Relaxed structures from a DFT study of the I2 stacking fault on (0001) in a random wurtzite Ga0.833In0.167N alloy

They can include metastable forms and reference structures, such as a clean host or a free molecule. Learned potentials proposed many of the starting structures, and made any amorphous part.

The alloy (Ga60In12N72), relaxed in r2SCAN:
144
Lattice="9.7301 -5.6177 0 0 11.2354 0 0 1.8726 15.8331" pbc="T T T"
In 6.513 -1.87 0.309
Ga 1.585 1.008 0.294
Ga 4.848 0.991 0.32
Ga 3.232 3.736 0.316
Ga 6.465 3.711 0.298
Ga 9.7 3.743 0.296
Ga 0.027 3.767 0.326
Ga 8.128 6.55 0.296
In 3.201 9.372 0.321
Ga 8.122 0.962 0.365
Ga 1.611 6.499 0.394
Ga 4.883 6.459 0.377
N 1.607 1.093 2.245
N 8.133 6.718 2.237
N 0.012 9.228 2.219
N 9.725 -1.818 2.302
N 4.823 0.905 2.295
N 8.091 0.918 2.323
N 6.347 3.638 2.263
N 3.201 3.743 2.282
N 6.509 -1.834 2.444
N 1.624 6.531 2.354
N 4.901 6.529 2.365
N 3.387 9.293 2.426
Ga 6.448 1.796 2.933
Ga 3.242 1.894 2.944
Ga 4.803 4.633 2.915
In 8.077 4.704 2.923
Ga 4.903 -0.93 3.03
Ga 8.13 -0.921 3.002
Ga 9.715 1.83 2.962
Ga 0.008 1.96 2.953
Ga 1.613 4.675 2.962
Ga 3.242 7.457 2.985
Ga 6.524 7.534 2.965
In 1.632 10.335 2.999
N 4.732 4.581 4.849
N 6.475 1.682 4.883
N 3.237 1.829 4.924
N 0.053 1.905 4.934
N 9.677 1.898 4.944
N 1.594 4.681 4.925
N 3.082 7.569 4.942
N 6.655 7.562 4.909
N 4.868 -0.96 4.989
N 8.146 -0.939 4.968
N 8.244 4.778 5.038
N 1.612 10.342 5.11
In 4.876 6.583 5.538
Ga 6.521 -1.849 5.599
Ga 4.844 0.897 5.605
Ga 8.108 0.899 5.598
Ga 1.623 0.967 5.643
Ga 0.01 3.745 5.596
Ga 3.171 3.692 5.552
In 6.509 3.685 5.589
Ga 1.541 6.543 5.568
Ga 8.197 6.614 5.638
Ga 3.224 9.406 5.612
Ga 0.031 9.369 5.661
N 3.139 3.664 7.502
N 1.473 6.471 7.528
N 6.482 -1.863 7.572
N 9.714 -1.898 7.562
N 8.089 0.904 7.579
N 1.611 0.961 7.61
N 4.872 0.954 7.585
N 5.004 6.624 7.64
N 8.158 6.572 7.611
N 0.027 9.368 7.613
N 3.228 9.517 7.551
N 6.644 3.67 7.693
Ga 8.11 -0.968 8.182
Ga 4.861 -0.923 8.211
Ga 6.503 1.836 8.247
Ga 3.237 1.85 8.23
Ga 9.672 1.884 8.199
Ga 1.593 4.633 8.189
In 3.192 7.515 8.249
Ga 1.61 10.344 8.237
Ga 0.021 1.893 8.252
In 4.867 4.635 8.311
Ga 8.169 4.706 8.27
Ga 6.567 7.525 8.266
N 8.117 -1.084 10.119
N 9.697 2.015 10.147
N 1.788 4.617 10.15
N 4.723 -1.033 10.177
N 0.044 1.889 10.217
N 3.275 1.871 10.206
N 6.462 1.98 10.19
N 8.125 4.74 10.247
N 6.519 7.472 10.234
N 1.603 10.319 10.227
N 4.891 4.704 10.432
N 3.225 7.464 10.376
Ga 3.208 0.013 10.847
Ga 8.07 2.87 10.833
Ga 1.6 8.446 10.849
Ga 8.14 -2.861 10.878
In 6.454 -0.028 10.904
Ga 1.668 2.802 10.858
Ga 4.855 2.827 10.916
In 0.048 5.626 10.857
Ga 6.521 5.635 10.937
Ga 4.885 8.368 10.865
Ga 0.01 11.279 10.862
Ga 3.269 5.611 10.966
N 3.224 0.136 12.821
N 7.95 2.727 12.785
N 1.625 2.878 12.836
N 9.726 5.767 12.814
N 1.589 8.273 12.772
N 5.023 8.318 12.809
N 8.142 -2.8 12.858
N 4.84 2.832 12.869
N 3.248 5.608 12.926
N 6.526 5.6 12.909
N 9.719 -0.006 12.989
N 6.469 -0.037 13.052
Ga 6.524 -1.938 13.536
Ga 1.594 1.036 13.48
Ga 4.851 0.998 13.506
Ga 6.45 3.728 13.521
In 9.674 3.746 13.507
Ga 0.001 3.751 13.53
Ga 3.239 3.753 13.53
Ga 4.897 6.508 13.536
Ga 8.105 6.588 13.535
In 3.282 9.326 13.483
Ga 8.105 0.937 13.552
Ga 1.626 6.509 13.565
N 1.472 1.042 15.443
N 4.85 1.093 15.42
N 9.703 -1.835 15.491
N 8.25 1.038 15.485
N 6.501 3.735 15.499
N 3.225 3.762 15.496
N 1.636 6.543 15.528
N 4.858 6.501 15.509
N 8.084 6.541 15.52
N 6.47 9.201 15.482
N 3.252 9.193 15.611
N 0.025 9.361 15.63

The alloy (Ga60In12N72), relaxed in r2SCAN:
144
Lattice="9.7301 -5.6177 0 0 11.2354 0 1.6217 -0.9363 15.8308" pbc="T T T"
Ga 8.125 -4.686 0.299
In 6.516 -1.866 0.309
Ga 9.759 -1.853 0.329
Ga 1.585 1.008 0.298
Ga 4.851 0.996 0.321
Ga 3.235 3.731 0.319
Ga 6.462 3.71 0.298
Ga 9.695 3.744 0.295
In 3.205 9.378 0.316
Ga 8.123 0.963 0.361
Ga 1.612 6.495 0.393
Ga 4.884 6.457 0.379
N 8.133 -4.521 2.241
N 9.741 3.612 2.217
N 9.724 -1.82 2.305
N 4.824 0.907 2.294
N 8.091 0.917 2.318
N 1.608 1.092 2.251
N 6.346 3.638 2.262
N 3.201 3.742 2.285
N 3.39 -1.939 2.42
N 6.511 -1.835 2.444
N 1.624 6.528 2.353
N 4.901 6.525 2.369
Ga 6.45 1.797 2.929
Ga 3.245 1.894 2.948
Ga 4.803 4.629 2.921
In 8.076 4.699 2.928
Ga 6.523 -3.701 2.965
Ga 9.737 -3.659 2.957
In 1.634 -0.906 3.003
Ga 4.906 -0.93 3.03
Ga 8.13 -0.92 3.002
Ga 9.715 1.831 2.955
Ga 1.612 4.674 2.965
Ga 3.242 7.461 2.978
N 6.649 -3.673 4.909
N 9.778 -3.715 4.94
N 6.483 1.683 4.873
N 3.242 1.83 4.927
N 9.679 1.902 4.933
N 4.729 4.572 4.858
N 1.586 4.682 4.931
N 3.081 7.579 4.934
N 4.876 -0.961 4.989
N 8.145 -0.934 4.968
N 8.246 4.766 5.045
N 1.619 -0.901 5.116
In 4.865 6.582 5.523
Ga 8.185 -4.631 5.633
Ga 9.729 -1.873 5.603
Ga 3.238 -1.826 5.625
Ga 6.527 -1.849 5.605
Ga 4.859 0.897 5.598
Ga 8.115 0.91 5.593
Ga 1.627 0.962 5.634
Ga 3.158 3.692 5.561
In 6.509 3.675 5.599
Ga 1.542 6.556 5.558
Ga 9.767 3.743 5.671
N 3.099 3.666 7.521
N 1.475 6.497 7.508
N 8.124 -4.685 7.601
N 6.499 -1.863 7.585
N 9.683 -1.902 7.578
N 3.262 -1.706 7.572
N 8.105 0.93 7.565
N 1.622 0.957 7.593
N 4.903 0.961 7.568
N 9.773 3.739 7.631
N 4.968 6.613 7.621
N 6.64 3.654 7.708
Ga 9.734 -3.762 8.209
Ga 1.63 -0.887 8.238
Ga 4.902 -0.9 8.228
Ga 8.103 -0.921 8.196
Ga 3.261 1.834 8.205
Ga 9.688 1.875 8.237
Ga 1.545 4.671 8.176
Ga 6.526 -3.725 8.251
Ga 6.524 1.826 8.282
In 4.852 4.62 8.284
Ga 8.174 4.684 8.27
In 3.185 7.527 8.272
N 9.739 -3.883 10.14
N 8.094 -0.806 10.145
N 1.603 4.828 10.131
N 1.657 -0.923 10.212
N 4.896 -0.942 10.206
N 3.412 1.803 10.16
N 9.733 1.92 10.218
N 8.135 4.668 10.236
N 6.351 7.41 10.213
N 6.519 1.881 10.25
N 4.855 4.646 10.403
N 3.211 7.505 10.414
Ga 9.701 0.06 10.819
Ga 4.838 -2.784 10.894
In 8.085 -2.803 10.903
Ga 3.285 -0.015 10.857
Ga 6.482 0.033 10.865
In 1.68 2.819 10.859
Ga 4.918 2.776 10.931
Ga 8.121 2.815 10.889
Ga 3.23 5.612 10.895
Ga 6.51 5.569 10.88
Ga 9.755 5.57 10.88
Ga 1.596 8.478 10.894
N 9.577 -0.083 12.772
N 6.467 0.035 12.83
N 3.242 0.065 12.835
N 3.213 5.445 12.809
N 6.643 5.515 12.82
N 1.591 8.583 12.839
N 9.756 -5.605 12.859
N 4.85 -2.66 12.859
N 4.885 2.782 12.898
N 8.131 2.787 12.871
N 1.615 2.799 12.99
N 8.095 -2.832 13.051
Ga 3.205 -1.771 13.489
Ga 6.48 -1.793 13.504
Ga 1.618 0.939 13.53
Ga 4.864 0.936 13.519
Ga 8.073 0.922 13.502
Ga 6.516 3.697 13.528
Ga 9.701 3.783 13.533
In 4.903 6.521 13.494
Ga 8.143 6.5 13.536
In 1.566 6.555 13.508
Ga 9.735 -1.869 13.55
Ga 3.26 3.679 13.568
N 3.09 -1.766 15.45
N 6.478 -1.707 15.417
N 9.877 -1.771 15.483
N 4.849 0.95 15.488
N 8.124 0.929 15.485
N 1.594 0.971 15.492
N 3.264 3.724 15.529
N 6.479 3.691 15.502
N 9.696 3.732 15.517
N 8.091 6.396 15.483
N 4.876 6.385 15.619
N 1.648 6.551 15.63

The alloy (Ga60In12N72), relaxed in r2SCAN:
144
Lattice="9.7301 -5.6177 0 0 11.2354 0 -1.6217 -0.9363 15.8291" pbc="T T T"
Ga 8.124 -4.688 0.301
In 3.199 -1.853 0.322
In 6.506 -1.866 0.309
Ga 1.586 1.012 0.297
Ga 4.845 0.995 0.32
Ga 3.231 3.734 0.319
Ga 6.463 3.706 0.3
Ga 9.694 3.738 0.295
Ga 0.032 3.77 0.326
Ga 8.126 0.961 0.362
Ga 1.61 6.496 0.395
Ga 4.879 6.456 0.382
N 8.134 -4.522 2.243
N 1.611 1.092 2.248
N 0.011 9.224 2.217
N 4.822 0.907 2.293
N 8.093 0.919 2.32
N 6.347 3.639 2.263
N 3.199 3.744 2.283
N -0.003 3.8 2.302
N 3.389 -1.94 2.427
N 6.509 -1.834 2.446
N 1.623 6.527 2.354
N 4.899 6.526 2.373
Ga 6.45 1.797 2.928
Ga 3.244 1.896 2.946
Ga 4.803 4.629 2.92
In 8.078 4.697 2.929
Ga 6.524 -3.701 2.967
In 1.631 -0.905 3.002
Ga 4.904 -0.928 3.034
Ga 8.131 -0.92 3
Ga 0.01 1.961 2.952
Ga 1.612 4.673 2.967
Ga -0.014 7.447 2.961
Ga 3.239 7.459 2.983
N 6.656 -3.674 4.913
N 6.479 1.686 4.872
N 3.239 1.835 4.921
N 0.058 1.906 4.934
N 4.732 4.572 4.857
N 1.588 4.679 4.93
N -0.05 7.516 4.939
N 3.076 7.572 4.942
N 4.873 -0.955 4.994
N 8.147 -0.934 4.967
N 8.25 4.766 5.045
N 1.616 -0.901 5.116
In 4.868 6.581 5.522
Ga 8.204 -4.629 5.628
Ga 3.234 -1.829 5.621
Ga 6.528 -1.846 5.6
Ga 4.851 0.911 5.599
Ga 8.11 0.91 5.591
Ga 1.632 0.962 5.634
Ga 0.002 3.745 5.605
Ga 3.162 3.694 5.563
In 6.512 3.679 5.601
Ga 1.535 6.541 5.569
Ga 0.038 9.357 5.675
N 3.112 3.675 7.519
N 1.458 6.462 7.524
N 8.17 -4.677 7.595
N 6.495 -1.857 7.579
N 3.257 -1.717 7.567
N 8.091 0.934 7.56
N 1.635 0.952 7.591
N 4.883 0.991 7.57
N -0.044 3.717 7.579
N 4.978 6.62 7.623
N 0.045 9.347 7.636
N 6.65 3.666 7.71
Ga 6.562 -3.732 8.218
Ga 1.63 -0.893 8.238
Ga 4.889 -0.878 8.194
Ga 8.1 -0.916 8.187
Ga 0.044 1.87 8.229
Ga 3.241 1.859 8.234
Ga 1.556 4.635 8.209
Ga -0.053 7.482 8.239
In 3.168 7.509 8.249
Ga 6.515 1.836 8.28
In 4.863 4.629 8.295
Ga 8.184 4.699 8.27
N 4.853 -0.809 10.146
N 8.089 -0.795 10.134
N 6.503 -3.884 10.153
N 1.645 -0.934 10.215
N 0.165 1.81 10.175
N 3.284 1.899 10.213
N 1.622 4.65 10.186
N 8.153 4.702 10.236
N -0.03 7.506 10.223
N 6.492 1.9 10.251
N 4.874 4.647 10.412
N 3.07 7.396 10.378
Ga 3.237 0.044 10.846
Ga 6.462 0.041 10.836
Ga 0.011 5.622 10.795
In 4.843 -2.807 10.918
In 8.169 -2.791 10.876
Ga 0.043 -0.001 10.876
Ga 1.68 2.806 10.87
Ga 4.882 2.78 10.941
Ga 8.103 2.846 10.855
Ga 3.224 5.543 10.927
Ga 6.521 5.572 10.915
Ga 1.544 8.462 10.899
N -0.001 5.454 12.725
N 6.338 -0.096 12.786
N 3.224 0.039 12.816
N -0.003 0.077 12.848
N 8.094 2.953 12.811
N 1.65 2.801 12.855
N 4.891 2.762 12.909
N 3.371 5.498 12.859
N 6.519 5.63 12.888
N 1.572 8.585 12.86
N 8.105 -2.811 13.002
N 4.847 -2.838 13.066
Ga 8.107 -4.669 13.545
Ga 3.222 -1.793 13.492
Ga 4.834 0.903 13.519
In 8.074 0.922 13.482
Ga 1.623 0.952 13.501
Ga 0.028 3.696 13.538
Ga 3.273 3.685 13.543
Ga 6.47 3.769 13.531
In 1.649 6.536 13.501
Ga 4.89 6.489 13.542
Ga -0.052 9.475 13.497
Ga 6.488 -1.877 13.564
N 3.225 -1.706 15.408
N 8.08 -4.642 15.501
N 6.629 -1.774 15.493
N 4.879 0.92 15.496
N 1.604 0.958 15.476
N 0.023 3.734 15.508
N 3.234 3.686 15.512
N 6.455 3.728 15.516
N 4.843 6.393 15.49
N -0.161 9.473 15.455
N 1.626 6.389 15.624
N -1.593 6.548 15.611

The alloy (Ga60In12N72), relaxed in r2SCAN:
144
Lattice="9.7301 -5.6177 0 0 11.2354 0 1.6217 0.9363 15.8307" pbc="T T T"
In 6.516 -1.862 0.321
Ga 9.753 -1.852 0.327
Ga 1.591 1.01 0.299
Ga 4.858 1.002 0.312
Ga 3.227 3.737 0.311
Ga 6.469 3.715 0.301
Ga 9.704 3.741 0.283
Ga 8.125 6.548 0.299
In 3.225 9.391 0.312
Ga 8.13 0.958 0.353
Ga 1.608 6.488 0.395
Ga 4.882 6.457 0.39
N 1.609 1.091 2.249
N 9.743 3.608 2.206
N 8.133 6.714 2.242
N 9.722 -1.818 2.302
N 4.825 0.906 2.288
N 8.094 0.913 2.314
N 6.348 3.64 2.261
N 3.198 3.745 2.278
N 1.623 6.524 2.353
N 4.903 6.526 2.376
N 3.395 9.3 2.42
N 6.511 -1.832 2.452
Ga 6.451 1.795 2.922
Ga 3.244 1.894 2.939
Ga 4.802 4.63 2.916
In 8.081 4.697 2.924
Ga 9.738 -3.658 2.952
Ga 4.906 -0.925 3.037
Ga 8.132 -0.92 3.009
Ga 9.717 1.829 2.952
Ga 1.61 4.673 2.967
Ga 3.241 7.461 2.973
Ga 6.524 7.535 2.97
In 1.633 10.328 2.996
N 9.778 -3.714 4.935
N 6.476 1.681 4.867
N 3.233 1.828 4.916
N 9.682 1.899 4.93
N 4.728 4.573 4.851
N 1.586 4.679 4.93
N 3.08 7.575 4.931
N 6.65 7.564 4.915
N 4.872 -0.955 4.998
N 8.146 -0.937 4.977
N 8.243 4.763 5.039
N 1.608 10.335 5.109
In 4.865 6.58 5.524
Ga 9.735 -1.877 5.609
Ga 6.524 -1.847 5.614
Ga 4.845 0.911 5.6
Ga 8.112 0.914 5.585
Ga 1.621 0.961 5.633
Ga 3.161 3.688 5.55
In 6.505 3.674 5.591
Ga 1.543 6.549 5.562
Ga 8.19 6.602 5.627
Ga 3.226 9.407 5.612
Ga 9.761 3.738 5.669
N 3.114 3.661 7.498
N 1.488 6.482 7.519
N 6.49 -1.855 7.603
N 9.699 -1.906 7.588
N 8.1 0.941 7.552
N 1.603 0.953 7.595
N 4.869 0.993 7.574
N 9.76 3.726 7.629
N 8.137 6.541 7.591
N 4.984 6.61 7.625
N 3.238 9.528 7.552
N 6.632 3.648 7.696
Ga 9.726 -3.767 8.235
Ga 4.86 -0.87 8.194
Ga 8.118 -0.905 8.174
Ga 3.211 1.855 8.235
Ga 9.696 1.859 8.238
Ga 1.585 4.651 8.185
Ga 6.553 7.494 8.246
Ga 1.608 10.341 8.232
Ga 6.514 1.825 8.279
In 4.853 4.616 8.288
Ga 8.157 4.674 8.267
In 3.203 7.532 8.266
N 4.736 -0.828 10.142
N 8.141 -0.77 10.101
N 1.783 4.745 10.133
N 9.709 -3.888 10.184
N 3.209 1.888 10.214
N 6.483 1.868 10.248
N 9.77 1.89 10.217
N 8.098 4.642 10.23
N 6.493 7.347 10.205
N 1.594 10.3 10.206
N 4.877 4.625 10.401
N 3.277 7.526 10.404
In 6.471 -1.845 10.83
Ga 9.718 3.757 10.846
In 9.774 -1.871 10.873
Ga 1.611 0.912 10.863
Ga 4.834 0.982 10.857
Ga 8.139 1.001 10.862
Ga 3.254 3.723 10.918
Ga 6.51 3.715 10.919
Ga 1.653 6.548 10.864
Ga 4.873 6.493 10.92
Ga 8.101 6.479 10.882
Ga 3.216 9.434 10.854
N 1.574 0.967 12.84
N 4.868 0.972 12.828
N 8.165 0.971 12.833
N 9.604 3.826 12.806
N 1.64 6.391 12.801
N 3.258 9.545 12.786
N 3.225 3.683 12.884
N 6.492 3.709 12.891
N 4.873 6.388 12.861
N 8.076 6.551 12.857
N 9.73 -1.888 13.012
N 6.634 -1.773 12.959
Ga 9.744 -0.008 13.52
Ga 3.219 0.105 13.479
Ga 6.524 0.096 13.463
Ga 1.616 2.801 13.55
Ga 4.868 2.809 13.513
Ga 8.101 2.812 13.519
Ga 3.244 5.532 13.519
Ga 6.5 5.562 13.532
Ga 9.695 5.646 13.505
In 1.603 8.411 13.488
In 4.889 8.399 13.531
Ga 8.128 -2.846 13.553
N 3.104 0.11 15.443
N 6.496 0.176 15.386
N 9.868 0.095 15.461
N 1.6 2.844 15.504
N 4.851 2.829 15.484
N 8.136 2.807 15.496
N 3.249 5.595 15.496
N 6.481 5.565 15.507
N 9.705 5.605 15.499
N 8.086 8.272 15.498
N 1.655 8.418 15.616
N 4.869 8.261 15.651

The alloy (Ga60In12N72), relaxed in r2SCAN:
144
Lattice="9.7301 -5.6177 0 0 11.2354 0 -1.6217 0.9363 15.834" pbc="T T T"
Ga 8.111 -4.684 0.302
In 3.227 -1.853 0.299
In 6.527 -1.854 0.318
Ga 1.586 1 0.303
Ga 4.863 0.986 0.316
Ga 8.133 0.962 0.349
Ga 3.227 3.73 0.318
Ga 6.461 3.712 0.301
Ga 0.023 3.766 0.329
Ga -0.026 9.361 0.288
Ga 1.617 6.495 0.393
Ga 4.879 6.459 0.378
N 8.124 -4.522 2.244
N 0.012 9.227 2.21
N 4.826 0.9 2.289
N 8.093 0.914 2.312
N 1.604 1.086 2.252
N 6.343 3.639 2.261
N 3.196 3.742 2.282
N -0.01 3.8 2.303
N 3.395 -1.938 2.409
N 6.512 -1.831 2.448
N 1.626 6.527 2.351
N 4.899 6.526 2.366
Ga 6.45 1.795 2.923
Ga 3.242 1.89 2.938
Ga 4.8 4.63 2.916
In 8.077 4.696 2.924
Ga 6.519 -3.7 2.967
In 1.635 -0.911 2.997
Ga 4.905 -0.928 3.034
Ga 8.131 -0.919 3.009
Ga 0.003 1.958 2.951
Ga 1.609 4.674 2.964
Ga -0.013 7.447 2.952
Ga 3.242 7.461 2.973
N 6.648 -3.671 4.91
N 6.477 1.683 4.869
N 3.234 1.829 4.915
N 0.047 1.903 4.934
N 4.727 4.576 4.85
N 1.585 4.681 4.928
N -0.049 7.517 4.932
N 3.078 7.576 4.928
N 4.871 -0.955 4.992
N 8.145 -0.936 4.976
N 8.243 4.763 5.041
N 1.61 -0.901 5.111
Ga 3.161 3.689 5.549
In 4.864 6.583 5.523
Ga 8.188 -4.632 5.626
Ga 3.229 -1.829 5.612
Ga 6.521 -1.848 5.609
Ga 4.846 0.91 5.599
Ga 8.112 0.913 5.588
Ga 1.622 0.963 5.632
Ga 0.004 3.741 5.607
In 6.503 3.677 5.594
Ga 1.543 6.55 5.562
Ga 0.032 9.357 5.672
N 3.247 -1.709 7.548
N 3.114 3.666 7.497
N 1.487 6.482 7.519
N 8.136 -4.691 7.59
N 6.486 -1.857 7.593
N 8.099 0.937 7.556
N 1.609 0.956 7.594
N 4.872 0.993 7.573
N -0.031 3.709 7.584
N 4.979 6.622 7.621
N 0.034 9.347 7.635
N 6.626 3.658 7.702
Ga 6.549 -3.736 8.247
Ga 1.625 -0.892 8.228
Ga 4.866 -0.871 8.198
Ga 8.11 -0.918 8.17
Ga -0.002 1.849 8.233
Ga 3.219 1.861 8.234
Ga 1.581 4.651 8.185
Ga -0.035 7.476 8.238
Ga 6.515 1.831 8.275
In 4.845 4.634 8.289
Ga 8.158 4.68 8.268
In 3.196 7.534 8.271
N 4.747 -0.825 10.146
N 8.121 -0.808 10.093
N 1.771 4.741 10.135
N 1.635 -0.934 10.199
N -0.011 1.718 10.182
N 3.23 1.9 10.216
N 6.493 1.885 10.245
N 8.106 4.648 10.234
N 6.487 7.35 10.202
N 0.031 7.503 10.22
N 4.856 4.67 10.403
N 3.254 7.526 10.408
Ga 8.132 0.964 10.834
Ga 0.021 9.388 10.816
In 6.453 -1.861 10.874
Ga 3.244 -1.813 10.877
Ga 1.634 0.914 10.853
Ga 4.858 0.989 10.855
In 0.038 3.733 10.874
Ga 3.251 3.736 10.923
Ga 6.487 3.749 10.895
Ga 1.634 6.538 10.875
Ga 4.859 6.534 10.948
Ga 8.097 6.488 10.88
N 3.395 -1.762 12.829
N 8.145 0.783 12.78
N 1.628 0.961 12.827
N 4.916 0.975 12.827
N 6.37 3.821 12.849
N 1.607 6.366 12.82
N 0.026 9.516 12.757
N 3.217 3.707 12.892
N 4.837 6.561 12.907
N 8.062 6.576 12.855
N 6.488 -1.88 13.015
N -0.008 3.68 13.01
Ga 3.284 0.082 13.444
Ga 6.509 0.006 13.504
Ga -0.021 0.082 13.465
Ga 4.847 2.814 13.518
In 8.105 2.793 13.501
Ga -0.002 5.541 13.549
Ga 3.243 5.562 13.528
Ga 6.451 5.644 13.533
In 1.678 8.392 13.482
Ga 4.873 8.41 13.541
Ga 8.09 -2.825 13.573
Ga 1.628 2.784 13.556
N -0.139 0.101 15.435
N 3.258 0.162 15.37
N 8.076 -2.779 15.524
N 6.635 0.103 15.45
N 1.614 2.813 15.517
N 4.888 2.804 15.497
N 0.009 5.602 15.517
N 3.229 5.563 15.505
N 6.458 5.606 15.521
N 4.832 8.287 15.489
N 1.632 8.259 15.611
N -1.582 8.421 15.626

The alloy (Ga60In12N72), relaxed in r2SCAN:
144
Lattice="9.7301 -5.6177 0 0 11.2354 0 0 -1.8726 15.8315" pbc="T T T"
Ga 8.125 -4.677 0.278
In 3.204 -1.861 0.319
In 6.508 -1.867 0.333
Ga 1.584 1.011 0.282
Ga 4.851 0.993 0.315
Ga 3.236 3.733 0.321
Ga 6.465 3.72 0.307
Ga 9.697 3.742 0.298
Ga 0.029 3.758 0.334
Ga 8.122 0.947 0.357
Ga 1.613 6.484 0.391
Ga 4.888 6.462 0.367
N 8.132 -4.516 2.227
N 1.605 1.093 2.237
N 0.01 9.228 2.217
N 9.725 -1.821 2.308
N 4.821 0.904 2.29
N 8.09 0.91 2.319
N 6.346 3.643 2.265
N 3.201 3.743 2.284
N 3.39 -1.94 2.424
N 1.627 6.523 2.352
N 4.905 6.528 2.361
N 6.509 -1.834 2.46
Ga 6.448 1.796 2.923
Ga 3.241 1.893 2.939
Ga 4.803 4.633 2.917
In 8.078 4.703 2.921
Ga 6.524 -3.702 2.968
In 1.632 -0.903 2.994
Ga 4.903 -0.927 3.036
Ga 8.132 -0.923 3.012
Ga 9.716 1.827 2.951
Ga 0.007 1.959 2.952
Ga 1.612 4.672 2.969
Ga 3.243 7.457 2.976
N 6.653 -3.671 4.913
N 6.474 1.684 4.869
N 3.232 1.83 4.917
N 0.049 1.904 4.936
N 9.681 1.898 4.931
N 4.727 4.575 4.851
N 1.587 4.68 4.935
N 3.082 7.573 4.933
N 4.871 -0.956 4.994
N 8.147 -0.937 4.981
N 8.242 4.763 5.035
N 1.608 -0.901 5.106
In 4.87 6.58 5.523
Ga 8.192 -4.637 5.625
Ga 3.227 -1.827 5.61
Ga 6.522 -1.845 5.612
Ga 4.844 0.907 5.598
Ga 8.109 0.914 5.585
Ga 1.623 0.958 5.632
Ga 0.006 3.742 5.615
Ga 3.163 3.69 5.557
In 6.504 3.679 5.596
Ga 1.541 6.55 5.563
Ga 0.031 9.357 5.667
N 3.24 -1.704 7.547
N 3.119 3.667 7.511
N 1.484 6.49 7.52
N 8.145 -4.699 7.585
N 9.703 -1.905 7.601
N 6.488 -1.85 7.601
N 1.61 0.945 7.591
N 8.091 0.943 7.551
N 4.866 0.985 7.57
N 4.995 6.615 7.621
N 0.03 9.346 7.628
N 6.628 3.658 7.703
Ga 6.568 -3.734 8.234
Ga 1.613 -0.902 8.242
Ga 4.856 -0.874 8.209
Ga 8.111 -0.901 8.178
Ga 0.006 1.838 8.226
Ga 3.215 1.849 8.228
Ga 9.684 1.863 8.234
Ga 1.59 4.665 8.192
In 3.209 7.536 8.248
Ga 6.499 1.83 8.271
In 4.855 4.633 8.308
Ga 8.162 4.673 8.277
N 8.13 -0.766 10.112
N 6.534 -3.874 10.18
N 1.606 -0.96 10.219
N 4.726 -0.842 10.165
N 0.005 1.7 10.17
N 3.215 1.876 10.201
N 6.446 1.882 10.232
N 8.107 4.636 10.247
N 1.791 4.781 10.153
N 0.004 7.509 10.207
N 4.873 4.671 10.433
N 3.293 7.531 10.373
In 0.055 3.726 10.812
Ga 8.122 -4.755 10.881
In 6.47 -1.851 10.851
Ga 3.215 -1.833 10.897
Ga 1.633 0.887 10.868
Ga 4.829 0.968 10.875
Ga 8.087 1.015 10.851
Ga 3.256 3.709 10.893
Ga 6.499 3.725 10.917
Ga 9.727 3.741 10.868
Ga 1.644 6.613 10.852
Ga 4.91 6.56 10.914
N 1.623 0.879 12.847
N 7.971 1.025 12.811
N 3.228 3.564 12.834
N 9.69 3.766 12.843
N 1.621 6.703 12.786
N 8.118 -4.699 12.861
N 3.249 -1.834 12.861
N 4.852 0.913 12.856
N 0.034 3.588 12.926
N 6.468 3.739 12.881
N 5.023 6.659 12.86
N 6.543 -1.839 12.983
Ga 9.725 -5.616 13.493
Ga 8.13 -2.848 13.541
Ga 4.888 -2.736 13.493
Ga 3.245 0.003 13.514
Ga 6.462 0.024 13.537
In 9.692 0 13.528
Ga 1.635 2.706 13.549
Ga 4.874 2.761 13.518
Ga 8.08 2.842 13.521
In 3.29 5.588 13.489
Ga 6.52 5.598 13.502
Ga 1.596 8.514 13.478
N 4.856 -2.654 15.41
N 1.473 8.529 15.442
N 9.705 -5.575 15.463
N 8.246 -2.738 15.482
N 3.23 0.021 15.484
N 6.505 0.006 15.511
N 1.639 2.775 15.518
N 4.858 2.757 15.497
N 8.083 2.798 15.51
N 6.469 5.478 15.457
N 3.25 5.447 15.617
N 0.027 5.609 15.647
